Relaxed structures: Pnnm FeP2(010) on Pnma LaRhO3(110)

4 cells of FeP2(010) on 1 of LaRhO3(110), with [001] along [001]; the film is strained by +1.7% and −1.0% in the plane and +0.1% along its normal. The learned potential PET-MAD placed the film on the substrate, for up to three pairs of terminations. DFT then relaxed up to 6 Å on each side of the interface, with the rest of the substrate held and the rest of the film rigid, and the same atoms of each slab alone.

The interface (32 Fe, 20 La, 60 O, 64 P and 20 Rh atoms), relaxed in r2SCAN+rVV10:
196
Lattice="5.5137 0 0 0 9.7387 0 0 0 60.48" pbc="T T F"
O 1.539 5.68 7.778
Rh 0.21 6.913 7.774
O 0.368 8.795 7.943
La 5.509 3.323 8.163
O 4.051 1.091 8.383
O 1.341 1.518 8.37
O 3.324 3.775 8.423
La 2.811 8.91 8.561
O 4.046 6.736 8.663
Rh 0.072 0.422 9.4
Rh 2.7 5.397 9.375
O 1.062 4.32 10.056
La 2.741 2.343 10.252
O 2.105 7.171 10.355
O 1.748 0.129 10.584
O 5.099 2.085 10.569
O 4.41 8.938 10.612
La 5.365 6.788 10.843
O 3.853 4.762 11.019
Rh 0.015 3.713 11.725
Rh 2.739 8.556 11.726
O 1.68 2.713 12.414
La 0.083 0.633 12.596
O 0.537 5.375 12.771
O 3.834 7.25 12.878
O 1.078 8.216 12.876
O 3.294 0.352 12.983
La 2.84 5.094 13.158
O 4.436 3.012 13.337
Rh 2.757 2.023 14.035
Rh 0 6.893 14.035
O 1.078 1.034 14.733
La 2.674 8.691 14.911
O 2.22 3.695 15.086
O 4.436 5.569 15.193
O 1.679 6.535 15.191
O 4.977 8.41 15.298
La 5.431 3.414 15.473
O 3.834 1.332 15.652
Rh 0 0.343 16.35
Rh 2.757 5.212 16.35
O 1.679 9.093 17.047
La 0.083 7.011 17.226
O 0.537 2.014 17.401
O 3.834 3.889 17.508
O 1.078 4.855 17.506
O 3.294 6.73 17.613
La 2.84 1.734 17.788
O 4.436 9.39 17.966
Rh 0 3.532 18.664
Rh 2.757 8.401 18.664
O 1.078 7.412 19.362
La 2.674 5.33 19.541
O 2.22 0.334 19.716
O 4.436 2.209 19.823
O 1.679 3.175 19.821
O 4.977 5.05 19.928
La 5.431 0.053 20.103
O 3.834 7.71 20.281
Rh 2.757 1.852 20.979
Rh 0 6.721 20.979
O 1.679 5.732 21.677
La 0.083 3.65 21.856
O 0.537 8.392 22.031
O 3.834 0.529 22.137
O 1.078 1.495 22.136
O 3.294 3.369 22.242
La 2.84 8.112 22.418
O 4.436 6.03 22.596
Rh 0 0.172 23.294
Rh 2.757 5.041 23.294
O 1.078 4.052 23.992
La 2.674 1.97 24.171
O 2.22 6.712 24.346
O 4.436 8.587 24.452
O 1.679 9.553 24.451
O 4.978 1.656 24.591
La 5.432 6.446 24.722
O 3.857 4.312 24.871
Rh 0.011 3.355 25.612
Rh 2.737 8.247 25.613
O 1.695 2.373 26.276
La 0.005 0.238 26.555
O 0.499 5.053 26.595
O 3.818 6.92 26.716
O 1.047 7.894 26.739
O 3.182 0.004 26.963
La 2.821 4.789 26.971
O 4.451 2.643 27.226
Rh 2.637 1.771 27.897
Rh 5.438 6.579 27.921
O 1.049 0.849 28.592
O 1.725 6.274 28.708
O 2.105 3.438 28.907
O 4.415 5.149 28.903
La 2.595 8.405 28.853
O 4.909 8.101 29.028
La 5.43 2.979 29.292
Rh 2.671 5.176 30.136
O 3.767 1.13 30.187
P 1.034 0.692 31.653
P 3.797 0.682 31.678
P 1.14 5.496 31.749
P 3.802 5.588 31.907
Fe 2.406 8.912 32.53
Fe 5.198 8.877 32.505
Fe 2.458 4.003 32.632
Fe 5.186 4.06 32.569
P 3.828 2.376 33.13
P 1.062 2.392 33.173
P 1.068 7.258 33.165
P 3.799 7.32 33.235
P 2.425 9.693 34.54
P 5.2 9.686 34.522
P 2.438 4.802 34.588
P 5.19 4.827 34.562
Fe 3.817 1.52 35.235
Fe 1.052 1.548 35.269
Fe 1.052 6.412 35.273
Fe 3.812 6.431 35.291
P 2.442 3.128 36.028
P 5.182 3.136 36.007
P 2.426 8.011 36.013
P 5.197 8.015 36.008
P 1.055 0.722 37.348
P 3.812 0.722 37.348
P 1.055 5.591 37.348
P 3.812 5.591 37.348
Fe 2.433 3.989 38.083
Fe 5.19 3.989 38.083
Fe 2.433 8.858 38.083
Fe 5.19 8.858 38.083
P 1.056 2.386 38.822
P 3.813 2.386 38.822
P 1.056 7.255 38.822
P 3.813 7.255 38.822
P 2.435 4.822 40.155
P 5.191 4.822 40.155
P 2.435 9.691 40.155
P 5.191 9.691 40.155
Fe 1.057 1.552 40.897
Fe 3.814 1.552 40.897
Fe 1.057 6.422 40.897
Fe 3.814 6.422 40.897
P 2.433 3.157 41.632
P 5.19 3.157 41.632
P 2.433 8.026 41.632
P 5.19 8.026 41.632
P 1.055 0.722 42.973
P 3.812 0.722 42.973
P 1.055 5.591 42.973
P 3.812 5.591 42.973
Fe 2.433 3.989 43.709
Fe 5.19 3.989 43.709
Fe 2.433 8.858 43.709
Fe 5.19 8.858 43.709
P 1.056 2.386 44.448
P 3.813 2.386 44.448
P 1.056 7.255 44.448
P 3.813 7.255 44.448
P 2.435 4.822 45.781
P 5.191 4.822 45.781
P 2.435 9.691 45.781
P 5.191 9.691 45.781
Fe 1.057 1.552 46.522
Fe 3.814 1.552 46.522
Fe 1.057 6.422 46.522
Fe 3.814 6.422 46.522
P 2.433 3.157 47.257
P 5.19 3.157 47.257
P 2.433 8.026 47.257
P 5.19 8.026 47.257
P 1.058 0.711 48.583
P 3.815 0.711 48.583
P 1.058 5.58 48.583
P 3.815 5.58 48.583
Fe 2.435 3.994 49.31
Fe 5.192 3.994 49.31
Fe 2.435 8.863 49.31
Fe 5.192 8.863 49.31
P 1.057 2.397 50.036
P 3.814 2.397 50.036
P 1.057 7.266 50.036
P 3.814 7.266 50.036
P 2.434 0.006 51.395
P 5.191 0.006 51.395
P 2.434 4.875 51.395
P 5.191 4.875 51.395
Fe 1.057 1.629 52.019
Fe 3.814 1.629 52.019
Fe 1.057 6.498 52.019
Fe 3.814 6.498 52.019
P 2.429 3.176 52.847
P 5.186 3.176 52.847
P 2.429 8.046 52.847
P 5.186 8.046 52.847

The strained slab of Pnnm FeP2(010) alone (32 Fe and 64 P atoms), relaxed in r2SCAN+rVV10:
96
Lattice="5.5137 0 0 0 9.7387 0 0 0 34.56" pbc="T T F"
P 1.053 0.693 6.634
P 3.81 0.693 6.634
P 1.053 5.562 6.634
P 3.81 5.562 6.634
Fe 2.432 4.014 7.543
Fe 5.189 4.014 7.543
Fe 2.432 8.883 7.543
Fe 5.189 8.883 7.543
P 1.054 2.349 8.14
P 3.81 2.349 8.14
P 1.054 7.218 8.14
P 3.81 7.218 8.14
P 2.432 4.797 9.52
P 5.189 4.797 9.52
P 2.432 9.666 9.52
P 5.189 9.666 9.52
Fe 1.053 1.521 10.248
Fe 3.81 1.521 10.248
Fe 1.053 6.39 10.248
Fe 3.81 6.39 10.248
P 2.432 3.115 10.985
P 5.188 3.115 10.985
P 2.432 7.985 10.985
P 5.188 7.985 10.985
P 1.053 0.698 12.325
P 3.81 0.698 12.325
P 1.053 5.567 12.325
P 3.81 5.567 12.325
Fe 2.431 3.965 13.06
Fe 5.188 3.965 13.06
Fe 2.431 8.835 13.06
Fe 5.188 8.835 13.06
P 1.054 2.362 13.8
P 3.811 2.362 13.8
P 1.054 7.232 13.8
P 3.811 7.232 13.8
P 2.433 4.798 15.132
P 5.19 4.798 15.132
P 2.433 9.667 15.132
P 5.19 9.667 15.132
Fe 1.055 1.529 15.874
Fe 3.812 1.529 15.874
Fe 1.055 6.398 15.874
Fe 3.812 6.398 15.874
P 2.432 3.133 16.609
P 5.188 3.133 16.609
P 2.432 8.003 16.609
P 5.188 8.003 16.609
P 1.053 0.698 17.951
P 3.81 0.698 17.951
P 1.053 5.567 17.951
P 3.81 5.567 17.951
Fe 2.431 3.965 18.686
Fe 5.188 3.965 18.686
Fe 2.431 8.835 18.686
Fe 5.188 8.835 18.686
P 1.054 2.362 19.425
P 3.811 2.362 19.425
P 1.054 7.232 19.425
P 3.811 7.232 19.425
P 2.433 4.798 20.758
P 5.19 4.798 20.758
P 2.433 9.667 20.758
P 5.19 9.667 20.758
Fe 1.055 1.529 21.5
Fe 3.812 1.529 21.5
Fe 1.055 6.398 21.5
Fe 3.812 6.398 21.5
P 2.432 3.133 22.235
P 5.188 3.133 22.235
P 2.432 8.003 22.235
P 5.188 8.003 22.235
P 1.056 0.687 23.561
P 3.813 0.687 23.561
P 1.056 5.557 23.561
P 3.813 5.557 23.561
Fe 2.433 3.97 24.287
Fe 5.19 3.97 24.287
Fe 2.433 8.84 24.287
Fe 5.19 8.84 24.287
P 1.056 2.373 25.014
P 3.812 2.373 25.014
P 1.056 7.243 25.014
P 3.812 7.243 25.014
P 2.432 4.851 26.372
P 5.189 4.851 26.372
P 2.432 9.721 26.372
P 5.189 9.721 26.372
Fe 1.055 1.605 26.996
Fe 3.812 1.605 26.996
Fe 1.055 6.475 26.996
Fe 3.812 6.475 26.996
P 2.427 3.153 27.824
P 5.184 3.153 27.824
P 2.427 8.022 27.824
P 5.184 8.022 27.824
